Relaxed surfaces of MgSn3Te4 (Pm-3m)

Miller indices refer to the conventional cell with roughly a = 6.2 Å. A slab's termination, or an adsorbate's site, needn't be the most stable one. Unless it was free, the lattice is the bulk crystal's, which may come from another functional.

A (110) slab (3 Mg, 9 Sn and 12 Te atoms), relaxed in r2SCAN+rVV10:
24
Lattice="6.2411 0 0 0 8.8262 0 0 0 27.5594" pbc="T T F"
Te 0 6.153 7.416
Sn 3.121 6.538 7.39
Te 3.121 0.057 9.195
Sn 0 8.529 9.15
Te 3.121 4.419 9.404
Mg 0 4.619 9.766
Sn 3.121 6.714 11.396
Te 0 2.276 11.577
Te 0 6.873 11.62
Sn 3.121 2.234 11.668
Te 3.121 0.084 13.78
Mg 0 0.155 13.78
Sn 0 4.342 13.78
Te 3.121 4.508 13.78
Sn 3.121 2.234 15.891
Te 0 6.873 15.94
Te 0 2.276 15.982
Sn 3.121 6.714 16.163
Mg 0 4.619 17.794
Te 3.121 4.419 18.155
Te 3.121 0.057 18.364
Sn 0 8.529 18.409
Te 0 6.153 20.144
Sn 3.121 6.538 20.17

A (110) slab (6 Mg, 18 Sn and 24 Te atoms), relaxed in r2SCAN+rVV10 with the first 16 atoms held:
48
Lattice="10.8099 0 0 3.6033 10.1917 0 0 0 25.3528" pbc="T T F"
Sn 0 0 11.573
Te 5.405 0 11.573
Mg 3.603 2.548 11.573
Te 9.008 2.548 11.573
Te 1.802 5.096 11.573
Sn 7.207 5.096 11.573
Te 5.405 7.644 11.573
Mg 10.81 7.644 11.573
Te 1.802 1.274 13.78
Sn 7.207 1.274 13.78
Te 5.405 3.822 13.78
Sn 10.81 3.822 13.78
Sn 3.603 6.37 13.78
Te 9.008 6.37 13.78
Sn 7.207 8.918 13.78
Te 12.612 8.918 13.78
Te 5.431 0.164 6.895
Te 12.448 5.126 6.895
Te 9.273 2.173 6.983
Te 5.104 8.069 6.961
Sn 3.478 2.807 7.134
Sn 10.607 7.848 7.134
Mg 10.798 0.017 7.895
Mg 6.208 6.508 8.946
Sn 7.236 1.409 8.997
Sn 10.673 3.839 8.997
Sn 3.157 6.37 9.029
Sn 7.355 9.339 9.029
Te 5.294 3.81 9.237
Te 9.056 6.47 9.237
Te 1.985 1.528 9.365
Te 12.311 8.83 9.365
Te 9.002 2.557 16.081
Mg 7.215 5.084 16.091
Te 5.402 7.648 16.105
Mg 3.617 10.173 16.087
Te 5.396 0.007 16.178
Te 12.608 5.106 16.178
Sn 3.626 2.515 16.299
Sn 10.834 7.611 16.299
Sn 7.375 1.133 18.147
Te 1.695 1.198 18.112
Sn 10.887 3.617 18.147
Te 5.512 3.891 18.113
Te 8.907 6.292 18.113
Te 12.719 8.993 18.112
Sn 3.771 6.225 18.16
Sn 7.287 8.712 18.16

A (100) slab (2 Mg, 6 Sn and 8 Te atoms), relaxed in r2SCAN+rVV10 with the first 8 atoms held:
16
Lattice="6.2411 0 0 0 6.2411 0 0 0 23.6816" pbc="T T F"
Te 0 0 10.281
Sn 3.121 0 10.281
Sn 0 3.121 10.281
Te 3.121 3.121 10.281
Mg 0 0 13.401
Te 3.121 0 13.401
Te 0 3.121 13.401
Sn 3.121 3.121 13.401
Te 3.121 0 7.187
Te 0 3.121 7.187
Sn 3.121 3.121 7.316
Mg 0 0 7.458
Te 0 0 16.253
Sn 3.121 0 16.358
Sn 0 3.121 16.358
Te 3.121 3.121 16.466

A (211) slab (4 Mg, 12 Sn and 16 Te atoms), relaxed in r2SCAN+rVV10:
32
Lattice="8.8262 0 0 0 10.8099 0 0 0 24.5117" pbc="T T F"
Te 1.668 5.202 7.313
Sn 6.659 10.776 7.303
Te 0.098 9.171 8.283
Sn 4.102 3.834 8.404
Te 4.472 9.303 8.533
Mg 0.301 3.584 9.084
Te 6.835 1.953 9.485
Sn 2.097 7.086 9.514
Sn 6.6 7.435 9.497
Te 2.423 1.814 9.75
Sn 8.776 10.765 10.791
Te 4.457 5.433 10.882
Mg 4.305 10.633 11.036
Te 0.109 5.553 11.18
Te 6.658 8.96 12.034
Sn 2.24 3.591 12.251
Sn 6.653 3.616 12.26
Te 2.244 9.057 12.478
Te 4.522 1.653 13.331
Mg 8.718 7.384 13.475
Te 0.044 1.774 13.629
Sn 4.363 7.251 13.72
Te 6.836 5.393 14.762
Sn 6.51 0.121 14.998
Te 2.422 5.253 15.027
Sn 2.187 10.581 15.015
Mg 4.715 3.623 15.428
Te 0.059 8.714 15.979
Sn 8.515 3.373 16.107
Te 4.511 8.845 16.229
Te 6.081 2.004 17.199
Sn 2.246 7.24 17.208

A (310) slab (6 Mg, 18 Sn and 24 Te atoms), relaxed in r2SCAN+rVV10 with the first 20 atoms held:
48
Lattice="6.2411 0 0 0 19.7361 0 0 0 28.1353" pbc="T T F"
Mg 0 1.974 12.094
Te 3.121 1.974 12.094
Sn 0 11.842 12.094
Te 3.121 11.842 12.094
Te 0 8.881 13.081
Sn 3.121 8.881 13.081
Te 0 18.749 13.081
Sn 3.121 18.749 13.081
Sn 0 5.921 14.068
Te 3.121 5.921 14.068
Mg 0 15.789 14.068
Te 3.121 15.789 14.068
Te 0 2.96 15.054
Sn 3.121 2.96 15.054
Te 0 12.828 15.054
Sn 3.121 12.828 15.054
Sn 0 0 16.041
Te 3.121 0 16.041
Mg 0 9.868 16.041
Te 3.121 9.868 16.041
Te 0 16.058 7.127
Sn 3.121 16.462 7.226
Te 3.121 13.677 8.146
Mg 0 13.616 8.546
Te 0 10.717 9.192
Sn 3.121 10.723 9.364
Sn 0 17.482 9.686
Te 3.121 17.77 9.873
Te 3.121 7.839 10.135
Mg 0 7.895 10.435
Sn 3.121 14.895 10.911
Te 0 4.905 11.132
Te 0 14.904 11.184
Sn 3.121 4.921 11.311
Te 0 16.724 16.768
Sn 3.121 16.722 16.848
Te 0 7.008 17.053
Sn 3.121 6.848 17.298
Mg 0 4.201 17.766
Sn 0 13.638 17.911
Te 3.121 3.867 18.011
Te 3.121 13.778 18.014
Te 0 10.734 18.765
Sn 3.121 10.87 18.81
Sn 0 7.485 19.995
Te 3.121 7.727 20.17
Te 0 4.568 20.543
Sn 3.121 4.83 20.778
